Relaxed structures from a DFT study of interstitial Zn in HfZrO4 (P21)

They can include metastable forms and reference structures, such as a clean host or a free molecule. Learned potentials proposed many of the starting structures, and made any amorphous part.

A periodic cell (Hf16O64ZnZr16, charge +1, net moment 1 μB), relaxed in DD-RSH-CAM:
97
Lattice="-0.0046 0 10.5321 10.0993 0 5.2652 -0.0023 10.1551 5.266" pbc="T T T"
O 2.171 0.681 1.964
Zr 1.179 2.456 2.459
O 2.858 3.258 3.354
O 0.16 1.245 3.837
O 0.159 6.347 3.844
O 5.218 1.256 3.853
O 0.16 3.809 4.058
O 7.855 0.764 4.548
O 2.827 5.836 4.521
O 2.846 0.745 4.553
Hf 3.89 2.511 5.08
Hf 1.151 5.095 5.392
O 2.208 3.31 5.942
O 7.241 3.29 5.995
O 2.211 8.314 6.034
O 9.743 1.135 6.532
O 4.856 1.264 6.477
O 4.854 6.329 6.471
O 4.861 3.794 6.708
O 2.186 0.736 7.147
O 7.178 0.714 7.204
O 2.174 5.768 7.178
O 7.229 5.802 7.184
Zr 1.161 2.527 7.489
Zr 6.235 2.518 7.718
Zr 1.195 7.562 7.776
Zr 6.224 7.587 7.764
Zr 3.839 0.021 8.097
Zr 3.845 5.063 8.066
Zr 8.918 5.058 8.054
Zr 3.867 10.122 8.093
O 7.914 3.261 8.595
O 7.886 8.353 8.649
O 2.827 3.179 8.666
O 2.838 8.363 8.655
O 0.151 1.281 9.056
O 5.233 1.279 9.14
O 0.146 6.327 9.136
O 5.192 6.336 9.105
O 5.27 3.832 9.33
O 0.237 3.792 9.367
O 0.139 8.853 9.363
O 5.204 8.871 9.367
O 7.883 0.734 9.817
O 7.901 5.821 9.804
O 2.81 5.87 9.775
O 2.837 0.797 9.888
Zn 1.531 2.403 10.092
Hf 8.899 2.524 10.324
Hf 4.127 2.56 10.425
Hf 3.858 7.601 10.386
Hf 8.891 7.586 10.394
Hf 6.268 5.086 10.725
Hf 1.171 5.191 10.746
Hf 1.177 10.106 10.668
Hf 6.206 10.129 10.731
O 7.258 3.271 11.249
O 2.464 3.528 11.323
O 2.181 8.352 11.267
O 7.236 8.362 11.278
O 9.936 1.266 11.673
O 4.874 6.324 11.723
O 9.922 6.326 11.738
O 4.921 1.248 11.763
O 9.893 3.813 11.91
O 4.981 3.793 11.993
O 9.937 8.814 12.017
O 4.848 8.879 11.998
O 7.263 0.729 12.45
O 7.26 5.826 12.446
O 2.188 5.902 12.453
Zr 6.289 2.508 13.048
Zr 6.199 7.606 13.023
Zr 1.171 7.651 13.041
Zr 3.823 5.027 13.308
Zr 8.906 5.071 13.34
Zr 8.876 10.122 13.351
O 7.947 3.279 13.907
O 7.864 8.332 13.919
O 2.813 8.427 13.941
O 5.186 6.329 14.362
O 5.228 3.792 14.614
O 5.199 8.883 14.624
O 0.13 8.877 14.652
O 7.877 5.812 15.084
Hf 3.864 7.588 15.633
Hf 8.88 7.598 15.642
Hf 8.865 2.489 15.671
Hf 6.204 5.068 15.973
Hf 6.247 10.101 15.988
Hf 1.136 10.041 16.079
O 7.243 8.351 16.55
O 9.892 6.365 17.027
O 9.981 3.798 17.209
O 4.879 8.866 17.254
O 9.923 8.896 17.258
Zr 8.895 10.125 18.611

A periodic cell (Hf16O64ZnZr16), relaxed in DD-RSH-CAM:
97
Lattice="-0.0046 0 10.5321 10.0993 0 5.2652 -0.0023 10.1551 5.266" pbc="T T T"
O 2.152 0.619 2.001
Zr 1.164 2.42 2.401
O 2.844 3.207 3.352
O 0.162 1.252 3.84
O 0.161 6.363 3.847
O 5.22 1.247 3.862
O 0.149 3.823 4.066
O 7.842 0.764 4.549
O 2.826 5.792 4.507
O 2.859 0.725 4.569
Hf 3.878 2.502 5.087
Hf 1.154 5.082 5.399
O 2.209 3.298 5.974
O 7.254 3.273 5.992
O 2.209 8.313 6.006
O 4.846 1.26 6.483
O 4.857 6.318 6.453
O 9.65 1.111 6.584
O 4.862 3.788 6.72
O 2.172 0.728 7.164
O 7.138 0.685 7.228
O 2.186 5.772 7.17
O 7.224 5.794 7.181
Zr 1.148 2.512 7.546
Zr 6.25 2.513 7.711
Zr 1.205 7.588 7.745
Zr 6.226 7.581 7.752
Zr 3.841 0.014 8.108
Zr 3.851 5.067 8.068
Zr 8.92 5.073 8.06
Zr 3.876 10.114 8.093
O 7.915 3.265 8.597
O 7.891 8.339 8.643
O 2.853 8.359 8.643
O 2.817 3.155 8.723
O 0.098 1.273 9.017
O 5.19 6.332 9.084
O 0.144 6.355 9.13
O 5.261 1.282 9.153
O 5.264 3.828 9.339
O 0.254 3.829 9.35
O 0.139 8.867 9.351
O 5.211 8.865 9.361
O 2.797 5.908 9.747
O 7.885 0.726 9.828
O 7.905 5.825 9.809
O 2.918 0.703 9.865
Zn 1.527 2.51 10.232
Hf 8.914 2.524 10.326
Hf 4.123 2.548 10.423
Hf 3.856 7.606 10.383
Hf 8.912 7.606 10.395
Hf 6.28 5.07 10.727
Hf 1.171 10.122 10.667
Hf 6.208 10.125 10.736
Hf 1.179 5.248 10.755
O 2.169 8.364 11.248
O 7.281 3.266 11.253
O 7.239 8.354 11.27
O 2.589 3.735 11.377
O 9.933 1.276 11.672
O 4.87 6.3 11.691
O 9.927 6.325 11.737
O 4.903 1.239 11.774
O 9.904 3.811 11.927
O 5.03 3.77 12.009
O 9.937 8.818 11.999
O 4.844 8.857 11.986
O 7.245 0.725 12.446
O 7.263 5.817 12.445
O 2.173 5.974 12.458
Zr 6.183 7.582 13.017
Zr 1.154 7.689 13.045
Zr 6.303 2.5 13.071
Zr 3.763 4.964 13.238
Zr 8.919 5.077 13.345
Zr 8.864 10.108 13.362
O 7.954 3.289 13.915
O 7.856 8.309 13.909
O 2.83 8.395 13.913
O 5.171 6.302 14.329
O 5.212 3.775 14.621
O 0.138 8.902 14.642
O 5.208 8.865 14.616
O 7.876 5.815 15.085
Hf 3.846 7.568 15.607
Hf 8.877 7.61 15.63
Hf 8.923 2.478 15.675
Hf 6.203 5.049 15.956
Hf 6.231 10.1 15.984
Hf 1.141 10.139 16.064
O 7.243 8.354 16.545
O 9.877 6.392 17.032
O 9.98 3.834 17.208
O 4.882 8.857 17.249
O 9.91 8.914 17.238
Zr 8.877 10.121 18.6

A periodic cell (Hf16O64ZnZr16, charge -1, net moment 1 μB), relaxed in DD-RSH-CAM:
97
Lattice="-0.0046 0 10.5321 10.0993 0 5.2652 -0.0023 10.1551 5.266" pbc="T T T"
O 2.086 0.573 1.945
Zr 0.988 2.483 2.534
Zr 3.889 0.026 2.858
O 2.519 3.83 3.564
O 0.183 6.303 3.774
O 0.156 1.199 3.937
O 5.468 1.161 3.967
O 0.029 3.795 4.126
O 2.886 0.682 4.62
O 7.991 0.697 4.581
Hf 3.904 2.463 5.047
Hf 1.303 4.962 5.323
O 2.228 3.209 5.995
O 7.255 3.279 5.963
O 2.216 8.367 5.979
O 9.866 1.238 6.484
O 4.876 1.272 6.456
O 4.894 6.375 6.465
O 4.905 3.827 6.681
O 2.217 5.771 7.139
O 2.167 0.718 7.199
O 7.245 0.716 7.193
O 7.246 5.819 7.172
Zr 1.176 2.516 7.729
Zr 6.242 2.536 7.7
Zr 1.21 7.579 7.698
Zr 6.246 7.623 7.758
Zr 3.891 5.096 8.026
Zr 8.898 5.053 8.058
O 2.874 3.284 8.579
O 7.878 3.265 8.616
O 2.857 8.307 8.626
O 7.925 8.348 8.623
O 5.206 1.288 9.035
O 0.196 1.264 9.125
O 0.181 6.318 9.07
O 5.229 6.337 9.104
O 0.204 3.792 9.325
O 5.254 3.822 9.306
O 0.18 8.849 9.345
O 5.221 8.845 9.358
O 2.859 0.741 9.797
O 7.88 0.756 9.797
O 2.864 5.795 9.79
O 7.88 5.825 9.8
Hf 3.896 2.52 10.191
Hf 8.867 2.513 10.41
Hf 3.853 7.595 10.351
Hf 8.969 7.563 10.361
Hf 1.201 5.048 10.706
Hf 6.231 5.08 10.71
Hf 1.165 10.128 10.721
Hf 6.276 10.12 10.72
O 2.246 3.233 11.262
O 7.215 3.307 11.277
O 7.299 8.32 11.253
O 2.22 8.384 11.26
O 4.943 1.275 11.624
O 9.981 6.292 11.663
O 4.911 6.382 11.74
O 9.909 1.257 11.763
O 9.949 3.772 11.968
O 4.792 3.851 11.964
O 9.926 8.838 11.958
O 4.92 8.888 11.965
O 7.271 0.741 12.45
O 7.264 5.82 12.443
O 2.249 5.923 12.371
Zn 3.489 2.589 12.891
Zr 6.203 2.498 13.034
Zr 1.2 7.627 13.002
Zr 6.281 7.636 12.985
Zr 8.943 5.048 13.301
Zr 3.867 10.146 13.285
Zr 8.931 10.124 13.333
Zr 3.862 5.298 13.408
O 7.912 3.268 13.892
O 2.903 8.372 13.867
O 7.924 8.356 13.898
O 5.282 6.421 14.412
O 5.188 3.859 14.59
O 0.2 8.855 14.605
O 5.25 8.939 14.596
O 7.92 5.807 15.074
O 2.864 6.038 15.101
Hf 8.924 2.524 15.614
Hf 8.938 7.576 15.626
Hf 3.913 7.711 15.671
Hf 6.24 5.078 15.966
Hf 1.191 10.142 15.994
Hf 6.27 10.128 15.966
O 7.272 8.35 16.522
O 9.961 6.348 16.967
O 9.901 3.837 17.169
O 4.911 8.91 17.247
O 9.94 8.877 17.234
Zr 8.927 10.145 18.625

A periodic cell (Hf16O64ZnZr16, charge -2), relaxed in DD-RSH-CAM:
97
Lattice="-0.0046 0 10.5321 10.0993 0 5.2652 -0.0023 10.1551 5.266" pbc="T T T"
O 1.958 0.375 2.011
Zr 1.131 2.463 2.426
Zr 3.855 0.017 2.843
O 2.546 3.8 3.531
O 0.182 6.311 3.767
O 0.175 1.253 3.892
O 5.504 1.141 4.015
O 0.053 3.802 4.097
O 2.896 0.7 4.618
O 8.01 0.696 4.594
Hf 3.955 2.469 5.054
Hf 1.307 4.955 5.312
O 2.194 8.315 5.949
O 2.245 3.216 5.986
O 7.256 3.28 5.984
O 4.892 1.27 6.493
O 9.888 1.253 6.465
O 4.894 6.373 6.464
O 4.923 3.828 6.71
O 2.211 5.764 7.143
O 2.179 0.718 7.209
O 7.261 0.719 7.202
O 7.247 5.823 7.194
Zr 1.188 2.534 7.723
Zr 6.229 2.534 7.741
Zr 1.21 7.592 7.68
Zr 6.238 7.62 7.761
Zr 3.879 0.002 8.045
Zr 3.879 5.075 8.046
Zr 8.914 5.045 8.052
O 2.878 3.269 8.573
O 7.873 3.269 8.633
O 2.865 8.287 8.621
O 7.921 8.342 8.622
O 0.203 1.275 9.112
O 5.198 1.287 9.075
O 5.225 6.333 9.103
O 0.158 6.356 9.052
O 0.167 3.83 9.28
O 5.225 3.813 9.346
O 0.181 8.876 9.339
O 5.214 8.843 9.355
O 7.906 0.758 9.802
O 2.851 5.817 9.78
O 7.876 5.811 9.812
O 2.853 0.718 9.86
Hf 3.819 2.513 10.302
Hf 8.893 2.531 10.392
Hf 8.954 7.548 10.355
Hf 3.857 7.592 10.354
Hf 1.171 5.084 10.669
Hf 6.226 5.056 10.713
Hf 6.287 10.119 10.737
Hf 1.176 10.151 10.706
O 2.051 3.316 11.078
O 7.281 8.307 11.243
O 2.219 8.398 11.245
O 7.232 3.313 11.286
O 9.985 6.284 11.647
O 4.994 1.267 11.664
O 9.931 1.265 11.742
O 4.907 6.372 11.735
O 9.956 3.779 11.943
O 9.883 8.819 11.934
O 4.747 3.837 11.971
O 4.914 8.893 11.975
O 7.258 5.829 12.45
O 2.247 5.935 12.366
O 7.308 0.718 12.452
Zn 3.6 2.541 12.949
Zr 1.201 7.629 12.99
Zr 6.282 7.635 12.988
Zr 6.218 2.474 13.057
Zr 8.938 5.046 13.29
Zr 8.965 10.148 13.33
Zr 3.865 5.281 13.399
O 7.911 3.296 13.92
O 2.896 8.38 13.866
O 7.918 8.382 13.898
O 5.269 6.433 14.403
O 5.223 3.901 14.636
O 0.191 8.844 14.596
O 5.254 8.94 14.6
O 7.917 5.835 15.076
O 2.869 6.027 15.093
Hf 8.927 2.548 15.612
Hf 8.932 7.6 15.62
Hf 3.917 7.701 15.66
Hf 6.256 5.09 15.982
Hf 1.161 10.101 15.986
Hf 6.282 10.138 15.965
O 7.262 8.346 16.522
O 9.933 6.363 16.972
O 9.872 3.83 17.171
O 4.895 8.909 17.244
O 9.946 8.889 17.225
Zr 8.939 10.145 18.624

A periodic cell (Hf16O64ZnZr16, charge +2), relaxed in HSE06:
97
Lattice="-0.0046 0 10.5321 10.0993 0 5.2652 -0.0023 10.1551 5.266" pbc="T T T"
O 0.061 1.371 0.927
O 2.201 0.675 1.96
Zr 1.188 2.534 2.518
Zr 3.875 0.009 2.834
O 2.902 3.27 3.324
O 0.099 1.255 3.704
O 5.247 1.288 3.86
O 0.168 6.38 3.886
O 0.185 3.816 4.069
O 7.891 0.756 4.544
O 2.848 0.789 4.55
O 2.845 5.854 4.553
Hf 3.918 2.557 5.073
Hf 6.214 0.01 5.443
Hf 1.138 5.149 5.415
O 2.218 3.35 5.879
O 7.194 3.335 5.986
O 2.211 8.225 6.074
O 4.883 1.288 6.481
O 4.828 6.357 6.515
O 4.828 3.822 6.69
O 2.199 0.738 7.126
O 7.299 0.831 7.13
O 2.115 5.748 7.227
O 7.209 5.827 7.203
Zr 1.175 2.543 7.411
Zr 6.211 2.579 7.727
Zr 1.163 7.579 7.828
Zr 6.212 7.621 7.779
Zr 3.853 0.038 8.069
Zr 3.819 5.087 8.081
Zr 8.913 5.1 8.071
O 2.799 3.196 8.64
O 7.899 3.306 8.593
O 7.892 8.371 8.646
O 2.831 8.378 8.68
O 0.102 1.377 8.867
O 5.213 1.295 9.127
O 5.195 6.358 9.144
O 0.15 6.347 9.182
O 5.241 3.849 9.307
O 0.15 3.843 9.424
O 0.14 8.864 9.364
O 5.222 8.893 9.362
O 7.86 0.744 9.8
O 2.823 5.838 9.83
O 7.896 5.857 9.834
O 2.794 0.83 9.881
Zn 1.402 2.343 10.01
Hf 8.869 2.548 10.304
Hf 4.057 2.588 10.406
Hf 3.863 7.614 10.388
Hf 8.882 7.633 10.386
Hf 1.205 10.097 10.646
Hf 6.236 5.118 10.718
Hf 1.132 5.188 10.771
O 7.214 3.291 11.221
O 2.315 3.385 11.31
O 2.18 8.342 11.289
O 7.246 8.41 11.306
O 9.968 1.276 11.547
O 4.885 1.284 11.754
O 4.854 6.368 11.769
O 9.882 6.386 11.783
O 9.866 3.841 11.9
O 4.896 3.84 11.951
O 4.844 8.913 11.982
O 9.939 8.905 12.009
O 7.25 0.777 12.434
O 7.216 5.827 12.468
O 2.161 5.865 12.49
Zr 6.238 2.569 13.003
Zr 6.196 7.631 13.019
Zr 1.164 7.668 13.047
Zr 8.895 0.009 13.302
Zr 3.84 5.091 13.344
Zr 8.896 5.102 13.351
Zr 8.837 10.102 13.352
O 7.907 3.305 13.873
O 7.877 8.355 13.927
O 2.797 8.467 13.989
O 5.206 6.373 14.411
O 5.241 3.842 14.59
O 0.14 8.919 14.632
O 5.216 8.914 14.599
O 7.877 5.84 15.104
Hf 8.772 2.534 15.62
Hf 3.905 7.607 15.641
Hf 8.875 7.623 15.675
Hf 6.192 5.118 15.992
Hf 6.223 10.145 15.993
Hf 1.271 9.913 16.051
O 7.22 8.381 16.555
O 9.871 6.394 17.061
O 4.85 8.894 17.236
O 9.919 8.912 17.245
O 9.953 3.838 17.267

A periodic cell (Hf16O64ZnZr16, charge +2), relaxed in DD-RSH-CAM:
97
Lattice="-0.0046 0 10.5321 10.0993 0 5.2652 -0.0023 10.1551 5.266" pbc="T T T"
O 2.205 0.722 1.948
Zr 1.187 2.529 2.531
O 2.872 3.303 3.347
O 0.12 1.256 3.756
O 5.218 1.281 3.841
O 0.152 6.364 3.856
O 0.169 3.813 4.073
O 2.83 0.793 4.534
O 7.864 0.783 4.527
O 2.825 5.876 4.529
Hf 3.905 2.541 5.076
Hf 1.143 5.139 5.401
O 2.216 3.352 5.907
O 7.219 3.345 6.002
O 2.223 8.276 6.073
O 10.056 1.318 6.301
O 4.89 1.284 6.465
O 4.844 6.351 6.489
O 4.845 3.813 6.706
O 2.209 0.761 7.117
O 7.29 0.824 7.132
O 2.143 5.774 7.203
O 7.225 5.845 7.185
Zr 1.161 2.544 7.415
Zr 6.218 2.559 7.727
Zr 1.177 7.571 7.815
Zr 6.215 7.613 7.776
Zr 3.843 0.029 8.07
Zr 3.824 5.077 8.072
Zr 8.906 5.088 8.058
Zr 3.858 10.148 8.089
O 2.788 3.207 8.646
O 7.891 3.311 8.602
O 2.824 8.384 8.676
O 7.875 8.393 8.653
O 0.133 1.345 8.95
O 5.193 1.296 9.117
O 5.18 6.353 9.118
O 0.138 6.336 9.153
O 5.234 3.845 9.326
O 0.163 3.818 9.423
O 0.136 8.864 9.367
O 5.2 8.89 9.375
O 7.858 0.766 9.784
O 2.804 5.851 9.808
O 7.879 5.86 9.808
O 2.776 0.836 9.891
Zn 1.455 2.368 9.977
Hf 8.862 2.546 10.312
Hf 4.072 2.572 10.421
Hf 3.854 7.606 10.387
Hf 8.874 7.61 10.386
Hf 6.239 5.11 10.716
Hf 1.197 10.099 10.653
Hf 6.211 10.151 10.709
Hf 1.136 5.181 10.763
O 7.226 3.305 11.242
O 2.304 3.369 11.309
O 2.195 8.363 11.294
O 7.25 8.411 11.301
O 9.959 1.282 11.592
O 4.917 1.273 11.743
O 4.871 6.361 11.747
O 9.907 6.375 11.753
O 9.872 3.841 11.905
O 4.905 3.822 11.968
O 4.86 8.909 12.001
O 9.95 8.884 12.023
O 7.275 0.783 12.428
O 7.243 5.855 12.445
O 2.181 5.88 12.461
Zr 6.252 2.544 13.017
Zr 6.209 7.634 13.026
Zr 1.171 7.654 13.045
Zr 3.844 5.087 13.339
Zr 8.888 5.094 13.341
Zr 8.87 10.135 13.329
O 7.903 3.317 13.892
O 7.867 8.392 13.925
O 2.788 8.476 13.979
O 5.192 6.37 14.386
O 5.225 3.833 14.605
O 0.125 8.898 14.649
O 5.2 8.911 14.618
O 7.859 5.859 15.076
Hf 8.786 2.524 15.639
Hf 3.892 7.605 15.642
Hf 8.873 7.62 15.658
Hf 6.198 5.108 15.984
Hf 6.244 10.129 15.986
Hf 1.225 9.942 16.055
O 7.24 8.388 16.56
O 9.888 6.391 17.034
O 9.97 3.832 17.267
O 4.872 8.888 17.252
O 9.933 8.912 17.261
Zr 8.896 10.153 18.585

A periodic cell (Hf16O64ZnZr16, charge -1, atomic moments summing to 0.8 μB), relaxed in r2SCAN:
97
Lattice="-0.0046 0 10.5321 10.0993 0 5.2652 -0.0023 10.1551 5.266" pbc="T T T"
O 2.139 0.708 1.956
Zr 1.155 2.569 2.497
O 2.873 3.197 3.373
O 0.145 6.379 3.85
O 5.212 1.245 3.859
O 0.164 1.293 3.883
O 0.179 3.845 4.054
O 2.823 0.661 4.546
O 7.934 0.762 4.55
O 2.837 5.822 4.577
Hf 3.756 2.442 5.196
Hf 1.121 5.185 5.399
O 2.165 3.49 5.92
O 7.255 3.267 5.973
O 2.177 8.344 5.963
O 4.993 1.258 6.413
O 9.868 1.288 6.497
O 4.817 6.321 6.471
O 4.838 3.768 6.72
O 2.522 1.286 6.962
O 7.225 0.679 7.197
O 2.102 5.791 7.213
O 7.178 5.765 7.19
Zr 1.176 2.776 7.647
Zr 6.24 2.529 7.736
Zr 6.207 7.616 7.707
Zr 1.169 7.623 7.769
Zr 8.9 5.093 8.046
Zn 1.51 0.047 8.139
Zr 8.91 0.013 8.096
Zr 3.845 5.099 8.072
Zr 3.873 10.151 8.066
O 7.941 3.236 8.605
O 2.911 8.296 8.582
O 7.901 8.306 8.604
O 2.828 3.353 8.683
O 0.274 1.316 9.148
O 5.22 6.341 9.133
O 0.148 6.36 9.14
O 5.242 1.289 9.17
O 5.219 3.806 9.341
O 0.155 3.851 9.316
O 0.194 8.899 9.328
O 5.252 8.881 9.298
O 2.83 0.695 9.831
O 2.828 5.84 9.835
O 7.878 5.79 9.834
O 7.897 0.73 9.854
Hf 3.881 7.607 10.344
Hf 3.847 2.531 10.357
Hf 8.908 2.559 10.362
Hf 8.87 7.596 10.376
Hf 6.211 0.002 10.718
Hf 1.173 5.073 10.713
Hf 6.191 5.055 10.704
Hf 1.13 10.108 10.741
Hf 6.266 10.144 10.658
O 7.212 3.259 11.229
O 2.161 8.317 11.17
O 7.24 8.354 11.243
O 2.169 3.248 11.251
O 4.818 1.266 11.744
O 9.934 1.337 11.745
O 4.83 6.326 11.736
O 9.862 6.401 11.753
O 9.838 3.892 11.882
O 4.87 8.845 11.854
O 4.841 3.796 11.955
O 9.915 8.907 11.99
O 7.191 0.709 12.443
O 7.176 5.778 12.448
O 2.146 5.736 12.453
Zr 6.196 2.53 13.02
Zr 1.158 7.649 12.958
Zr 6.204 7.601 12.997
Zr 8.868 5.115 13.348
Zr 4.021 10.105 13.279
Zr 3.838 5.063 13.369
O 3.023 8.126 13.821
O 7.917 3.249 13.87
O 7.935 8.292 13.857
O 5.245 6.307 14.415
O 5.297 8.871 14.572
O 5.187 3.76 14.654
O 0.1 8.88 14.704
O 7.858 5.771 15.108
Hf 8.919 2.557 15.617
Hf 3.864 7.609 15.608
Hf 8.877 7.596 15.608
Hf 6.168 5.035 15.973
Hf 1.136 10.151 16.111
O 7.159 8.306 16.466
O 9.894 6.323 16.99
O 9.692 8.804 17.076
O 9.894 3.81 17.192
O 4.831 8.887 17.176
Zr 8.921 10.124 18.574
